Relaxed structures: Pm-3m BaZrO3(100) on I4/mmm Ba3In2O6(001)

1 cell of BaZrO3(100) on 1 of Ba3In2O6(001), with [001] along [010]; the film is strained by −0.1% and −0.1% in the plane and +0.2% along its normal. The learned potential PET-MAD placed the film on the substrate, for up to three pairs of terminations. DFT then relaxed up to 6 Å on each side of the interface, with the rest of the substrate held and the rest of the film rigid, and the same atoms of each slab alone.

The interface (14 Ba, 6 In, 33 O and 5 Zr atoms), relaxed in r2SCAN+rVV10:
58
Lattice="4.1927 0 0 0 4.1927 0 0 0 64" pbc="T T F"
O 2.092 2.101 6.53
Ba 0.002 4.19 6.852
In 2.096 2.098 8.589
O 2.096 0.001 8.99
O 4.192 2.096 8.987
Ba 4.192 4.191 10.798
O 2.096 0 12.612
O 0 2.096 12.612
In 2.096 2.096 13.006
Ba 0 0 14.75
O 2.096 2.096 15.088
O 0 0 17.296
Ba 2.096 2.096 17.634
In 0 0 19.378
O 2.096 0 19.772
O 0 2.096 19.772
Ba 2.096 2.096 21.578
O 2.096 0 23.384
O 0 2.096 23.384
In 0 0 23.779
Ba 2.096 2.096 25.523
O 0 0 25.86
O 2.096 2.096 28.069
Ba 0 0 28.406
In 2.096 2.096 30.151
O 2.096 0 30.545
O 0 2.096 30.545
Ba 0 0.001 32.352
O 2.096 0 34.142
O 0 2.096 34.145
In 2.096 2.097 34.463
Ba 0.001 0.002 36.452
O 2.095 2.096 36.527
O 2.096 0 38.593
Zr 2.096 2.096 38.602
O 4.192 2.096 38.594
O 2.096 2.097 40.696
Ba 4.191 4.192 40.69
O 2.097 0 42.793
O 0 2.096 42.793
Zr 2.095 2.096 42.794
Ba 4.192 0.001 44.889
O 2.096 2.097 44.889
O 2.096 0.001 46.991
Zr 2.096 2.097 46.991
O 4.192 2.097 46.991
Ba 4.192 0.001 49.093
O 2.096 2.097 49.093
O 2.096 0.001 51.196
Zr 2.096 2.097 51.196
O 4.192 2.097 51.196
Ba 0 0 53.261
O 2.095 2.095 53.285
Zr 2.097 2.096 55.437
O 4.191 2.09 55.41
O 2.094 4.191 55.411
Ba 0.007 0.003 57.329
O 2.086 2.091 57.478

The strained slab of Pm-3m BaZrO3(100) alone (5 Ba, 15 O and 5 Zr atoms), relaxed in r2SCAN+rVV10:
25
Lattice="4.1927 0 0 0 4.1927 0 0 0 32" pbc="T T F"
O 0.001 2.094 6.602
Zr 2.094 2.097 6.63
O 2.098 4.191 6.603
Ba 4.191 0.001 8.538
O 2.097 2.096 8.613
O 2.096 0.001 10.725
Zr 2.094 2.098 10.733
O 4.192 2.095 10.724
Ba 4.192 0.002 12.809
O 2.095 2.098 12.809
O 2.095 0.002 14.911
Zr 2.095 2.098 14.911
O 4.192 2.098 14.911
Ba 4.192 0.002 17.014
O 2.095 2.098 17.014
O 2.095 0.002 19.116
Zr 2.095 2.098 19.116
O 4.192 2.098 19.116
Ba 4.192 0.001 21.181
O 2.095 2.097 21.205
O 4.191 2.092 23.331
O 2.093 4.192 23.331
Zr 2.096 2.098 23.357
Ba 0.006 0.004 25.249
O 2.085 2.092 25.398

The interface (14 Ba, 6 In, 33 O and 5 Zr atoms), relaxed in r2SCAN+rVV10:
58
Lattice="4.1927 0 0 0 4.1927 0 0 0 64.8" pbc="T T F"
O 2.092 2.101 6.776
Ba 0.002 4.19 7.097
In 2.096 2.098 8.835
O 2.096 0.001 9.235
O 4.192 2.096 9.232
Ba 4.192 4.191 11.043
O 2.096 0 12.857
O 0 2.096 12.857
In 2.096 2.096 13.251
Ba 0 0 14.995
O 2.096 2.096 15.333
O 0 0 17.541
Ba 2.096 2.096 17.879
In 0 0 19.623
O 2.096 0 20.017
O 0 2.096 20.017
Ba 2.096 2.096 21.823
O 2.096 0 23.63
O 0 2.096 23.63
In 0 0 24.024
Ba 2.096 2.096 25.768
O 0 0 26.106
O 2.096 2.096 28.314
Ba 0 0 28.652
In 2.096 2.096 30.396
O 2.096 0 30.79
O 0 2.096 30.79
Ba 0.001 4.191 32.595
O 0.002 2.095 34.399
O 2.098 4.191 34.398
In 2.099 2.094 34.775
Ba 0.004 4.187 36.554
O 2.097 2.097 36.846
O 0.009 4.185 39.199
Ba 2.1 2.092 39.394
O 0.008 2.09 41.331
Zr 0.006 4.187 41.295
O 2.104 4.186 41.331
Ba 2.101 2.091 43.441
O 0.009 4.186 43.418
O 0.008 2.09 45.512
Zr 0.008 4.186 45.512
O 2.104 4.186 45.512
Ba 2.104 2.09 47.615
O 0.008 4.186 47.615
O 0.008 2.09 49.717
Zr 0.008 4.186 49.717
O 2.104 4.186 49.717
Ba 2.104 2.09 51.819
O 0.008 4.186 51.819
O 0.011 2.089 53.902
Zr 0.005 4.184 53.895
O 2.105 4.184 53.904
O 0.011 4.184 56.015
Ba 2.101 2.088 56.09
O 0.013 2.086 58.025
Zr 0.004 4.184 57.999
O 2.108 4.181 58.026

The strained slab of Pm-3m BaZrO3(100) alone (5 Ba, 15 O and 5 Zr atoms), relaxed in r2SCAN+rVV10:
25
Lattice="4.1927 0 0 0 4.1927 0 0 0 32" pbc="T T F"
O 0.01 4.182 6.605
Ba 2.107 2.087 6.752
Zr 0.01 4.183 8.644
O 0.011 2.085 8.675
O 2.107 4.179 8.675
Ba 2.107 2.088 10.821
O 0.011 4.183 10.792
O 0.011 2.088 12.884
Zr 0.011 4.184 12.884
O 2.107 4.184 12.884
Ba 2.107 2.088 14.986
O 0.011 4.184 14.986
O 0.011 2.088 17.089
Zr 0.011 4.184 17.089
O 2.107 4.184 17.089
Ba 2.107 2.088 19.191
O 0.011 4.184 19.191
O 0.015 2.087 21.274
Zr 0.008 4.182 21.267
O 2.109 4.182 21.276
O 0.014 4.182 23.387
Ba 2.104 2.086 23.462
O 0.016 2.084 25.397
Zr 0.007 4.183 25.37
O 2.111 4.18 25.398
